Relaxed point defects in Ca3CdBeAs2S2 (R-3m)

Each is one defect in a periodic cell, named by the atoms that it adds and removes. Nearby atoms may have rearranged, and its site needn't be the most stable one. Unless it was free, the lattice is the bulk crystal's, which may come from another functional.

One S vacancy (As28Be14Ca42Cd14S27), relaxed in r2SCAN+rVV10:
125
Lattice="-10.2297 -3.5437 0 8.1838 -7.0874 0 -2.0459 1.1812 27.0283" pbc="T T T"
Cd -2.036 -8.272 0.927
Cd 2.039 -8.272 0.928
Cd -8.184 -4.725 0.915
Cd -4.1 -4.731 0.927
Cd -0.001 -4.715 0.927
Cd 4.092 -4.717 0.928
Cd -2.039 -1.185 0.928
As 0.001 -9.461 2.014
As -6.148 -5.902 2.014
As -2.046 -5.906 1.996
As 2.044 -5.906 1.997
As 6.139 -5.905 1.997
As -4.091 -2.364 1.997
As 0.009 -2.356 2.014
Ca -4.095 -7.083 3.764
Ca -0.002 -7.092 3.764
Ca 4.092 -7.087 3.761
Ca 2.045 -3.556 3.765
Ca -10.24 -3.537 3.765
Ca -6.127 -3.538 3.765
Ca -2.04 -3.543 3.764
S -2.05 -8.267 5.375
S 2.047 -8.266 5.374
S -4.088 -4.723 5.375
S 0 -4.729 5.375
S 4.093 -4.727 5.374
S -2.048 -1.181 5.374
Ca -6.127 -5.912 6.985
Ca -2.046 -5.906 6.985
Ca 2.048 -5.905 6.985
Ca 6.138 -5.909 6.985
Ca -8.184 -2.35 6.985
Ca -4.094 -2.361 6.985
Ca -0.011 -2.369 6.985
S -4.095 -7.086 8.599
S 0 -7.091 8.599
S 4.092 -7.087 8.603
S -10.224 -3.547 8.59
S -6.143 -3.547 8.59
S -2.043 -3.542 8.599
S 2.046 -3.538 8.59
Ca -2.046 -8.27 10.212
Ca 2.047 -8.27 10.212
Ca -8.184 -4.725 10.206
Ca -4.093 -4.724 10.212
Ca 0.001 -4.725 10.212
Ca 4.09 -4.725 10.212
Ca -2.045 -1.18 10.212
As -6.138 -5.906 12.046
As -2.046 -5.906 12.045
As 2.046 -5.906 12.046
As 6.138 -5.906 12.046
As -8.184 -2.363 12.046
As -4.092 -2.363 12.046
As 0 -2.362 12.046
Be -4.092 -7.087 12.691
Be 0 -7.088 12.691
Be 4.092 -7.088 12.691
Be -10.229 -3.544 12.691
Be -6.138 -3.544 12.691
Be -2.046 -3.544 12.691
Be 2.046 -3.543 12.691
Be -6.138 -5.906 14.334
Be -2.046 -5.906 14.334
Be 2.046 -5.906 14.334
Be 6.138 -5.906 14.334
Be -8.184 -2.362 14.334
Be -4.092 -2.363 14.334
Be 0 -2.362 14.334
As -4.092 -7.087 14.978
As 0 -7.087 14.978
As 4.092 -7.087 14.977
As -10.23 -3.544 14.978
As -6.138 -3.544 14.978
As -2.046 -3.544 14.978
As 2.046 -3.543 14.978
Ca -2.046 -8.268 16.816
Ca -8.184 -4.725 16.816
Ca -4.092 -4.725 16.816
Ca 0 -4.725 16.816
Ca 4.092 -4.725 16.816
Ca -6.138 -1.181 16.816
Ca -2.046 -1.181 16.816
S -6.138 -5.906 18.426
S -2.046 -5.906 18.426
S 2.046 -5.906 18.426
S 6.138 -5.906 18.426
S -8.184 -2.362 18.426
S -4.092 -2.362 18.426
S 0 -2.362 18.426
Ca -4.092 -7.087 20.043
Ca 0 -7.087 20.043
Ca 4.092 -7.087 20.043
Ca -10.23 -3.544 20.043
Ca -6.138 -3.544 20.043
Ca -2.046 -3.544 20.043
Ca 2.046 -3.544 20.043
S -2.046 -8.268 21.657
S -8.184 -4.725 21.657
S -4.092 -4.725 21.657
S 0 -4.725 21.656
S 4.092 -4.725 21.656
S -6.138 -1.181 21.656
S -2.046 -1.181 21.657
Ca -6.138 -5.906 23.268
Ca -2.046 -5.907 23.268
Ca 2.046 -5.906 23.267
Ca 6.138 -5.906 23.268
Ca -8.184 -2.362 23.268
Ca -4.092 -2.362 23.268
Ca 0 -2.363 23.268
As -4.093 -7.087 25.034
As 0.002 -7.088 25.035
As -10.23 -3.544 25.033
As -6.137 -3.543 25.034
As -2.045 -3.545 25.034
As 2.045 -3.545 25.035
As -4.093 0.001 25.035
Cd -2.046 -8.266 26.108
Cd -8.182 -4.726 26.108
Cd -4.092 -4.725 26.11
Cd -0.001 -4.726 26.112
Cd 4.092 -4.724 26.112
Cd -6.137 -1.181 26.112
Cd -2.048 -1.182 26.108
